Relaxed crystal structures

SrCaS2 (I41/amd), relaxed in r2SCAN:
{"group": "I4_1/amd", "origin": 1, "cell": {"a": 5.89, "c": 11.716}, "sites": [["Ca", "4a", 0, 0, 0], ["Sr", "4b", 0, 0, 0.5], ["S", "8e", 0, 0, 0.2429]]}

SrPtS2 (Cmcm), relaxed in r2SCAN:
{"group": "Cmcm", "cell": {"a": 6.683, "b": 9.888, "c": 5.775}, "sites": [["Pt", "4a", 0, 0, 0], ["Sr", "4c", 0, 0.3489, 0.25], ["S", "8g", 0.2408, 0.0977, 0.25]]}

YCuS2 (I-42d), relaxed in r2SCAN:
{"group": "I-42d", "cell": {"a": 5.537, "c": 12.054}, "sites": [["Cu", "4a", 0, 0, 0], ["Y", "4b", 0, 0, 0.5], ["S", "8d", 0.2085, 0.25, 0.125]]}

LiYS2 (I-42d), relaxed in r2SCAN:
{"group": "I-42d", "cell": {"a": 5.781, "c": 12.23}, "sites": [["Li", "4a", 0, 0, 0], ["Y", "4b", 0, 0, 0.5], ["S", "8d", 0.2345, 0.25, 0.125]]}

KYS2 (I41/amd), relaxed in r2SCAN:
{"group": "I4_1/amd", "origin": 1, "cell": {"a": 5.812, "c": 11.952}, "sites": [["Y", "4a", 0, 0, 0], ["K", "4b", 0, 0, 0.5], ["S", "8e", 0, 0, 0.2253]]}

PtTiS2 (P3m1), relaxed in r2SCAN:
{"group": "P3m1", "cell": {"a": 3.717, "c": 5.897}, "sites": [["Ti", "1a", 0, 0, 0], ["S", "1b", "1/3", "2/3", 0.2336], ["Pt", "1b", "1/3", "2/3", 0.6331], ["S", "1c", "2/3", "1/3", 0.7878]]}

SrCaS2 (Fd-3m), relaxed in r2SCAN:
{"group": "Fd-3m", "origin": 2, "cell": {"a": 11.74}, "sites": [["Ca", "16c", 0, 0, 0], ["Sr", "16d", 0.5, 0.5, 0.5], ["S", "32e", 0.2456, 0.2456, 0.2456]]}

SrCaS2 (Pmmn), relaxed in r2SCAN:
{"group": "Pmmn", "origin": 2, "cell": {"a": 4.141, "b": 5.894, "c": 8.31}, "sites": [["Ca", "2a", 0.25, 0.25, 0.1213], ["Sr", "2a", 0.25, 0.25, 0.6286], ["S", "2b", 0.25, 0.75, 0.1143], ["S", "2b", 0.25, 0.75, 0.6358]]}

SrCaS2 (P4/nmm), relaxed in r2SCAN:
{"group": "P4/nmm", "origin": 2, "cell": {"a": 4.166, "c": 11.724}, "sites": [["Ca", "2c", 0.25, 0.25, 0.1209], ["S", "2c", 0.25, 0.25, 0.3681], ["Sr", "2c", 0.25, 0.25, 0.6291], ["S", "2c", 0.25, 0.25, 0.8814]]}
